Relaxed point defects in Zr4InN (P2/m)

Each is one defect in a periodic cell, named by the atoms that it adds and removes. Nearby atoms may have rearranged, and its site needn't be the most stable one. Unless it was free, the lattice is the bulk crystal's, which may come from another functional.

One N vacancy (In12N11Zr48), relaxed in r2SCAN:
71
Lattice="10.9596 0 -0.0081 -16.4394 -9.8415 0.0121 -19.9828 -19.683 -13.0603" pbc="T T T"
Zr -11.789 -21.324 -13.057
Zr -28.228 -27.884 -13.045
Zr -22.706 -27.844 -13.044
Zr -17.226 -21.364 -13.048
N -16.304 -19.683 -11.761
N -10.816 -19.683 -11.763
N -27.25 -26.247 -11.745
N -21.768 -26.233 -11.742
N -21.771 -22.96 -11.749
N -16.288 -22.975 -11.746
Zr -26.238 -24.609 -10.524
Zr -20.759 -24.599 -10.528
Zr -20.777 -21.319 -10.528
Zr -15.28 -21.318 -10.541
Zr -15.28 -18.048 -10.541
Zr -9.817 -18.047 -10.536
Zr -23.425 -22.968 -10.28
Zr -17.942 -22.963 -10.284
Zr -17.959 -19.683 -10.315
Zr -12.47 -19.683 -10.286
Zr -12.465 -16.398 -10.288
Zr -6.983 -16.403 -10.292
In -22.655 -21.328 -7.833
In -17.178 -21.314 -7.842
Zr -19.996 -19.683 -7.834
Zr -14.496 -19.683 -7.812
In -17.178 -18.052 -7.842
In -11.695 -18.038 -7.841
Zr -14.501 -16.414 -7.82
Zr -9.021 -16.392 -7.832
In -11.693 -14.763 -7.838
In -6.213 -14.762 -7.842
Zr -9.021 -13.11 -7.824
Zr -3.541 -13.132 -7.837
In -13.74 -11.484 -5.257
Zr -5.443 -9.842 -5.25
In -2.78 -8.199 -5.266
Zr -21.886 -16.412 -5.225
Zr -16.422 -16.404 -5.242
In -19.222 -14.757 -5.221
In -13.742 -14.768 -5.226
Zr -16.406 -13.113 -5.229
Zr -10.942 -13.12 -5.246
In -8.267 -11.476 -5.216
Zr -10.952 -9.842 -5.238
In -8.267 -8.207 -5.216
Zr -18.473 -13.125 -2.761
Zr -13.009 -13.102 -2.772
Zr -12.995 -9.842 -2.802
Zr -7.514 -6.558 -2.769
Zr -2.049 -6.581 -2.78
Zr -7.504 -9.842 -2.738
Zr -15.686 -11.525 -2.576
Zr -4.727 -8.158 -2.584
Zr -10.181 -11.482 -2.545
Zr -10.181 -8.201 -2.545
Zr -4.707 -4.919 -2.539
Zr 0.773 -4.923 -2.543
N -9.186 -9.842 -1.321
N -9.174 -6.565 -1.321
N -3.693 -6.557 -1.328
N -3.694 -3.277 -1.325
N 1.787 -3.285 -1.332
Zr -11.001 -9.842 -0.026
Zr -5.519 -9.842 -0.042
Zr -5.48 -6.591 -0.014
Zr -0.002 -6.554 -0.007
Zr -2.751 -4.918 -0.002
Zr 2.729 -4.924 -0.006
Zr -5.482 -3.288 -0.003
Zr 0 -3.25 -0.018
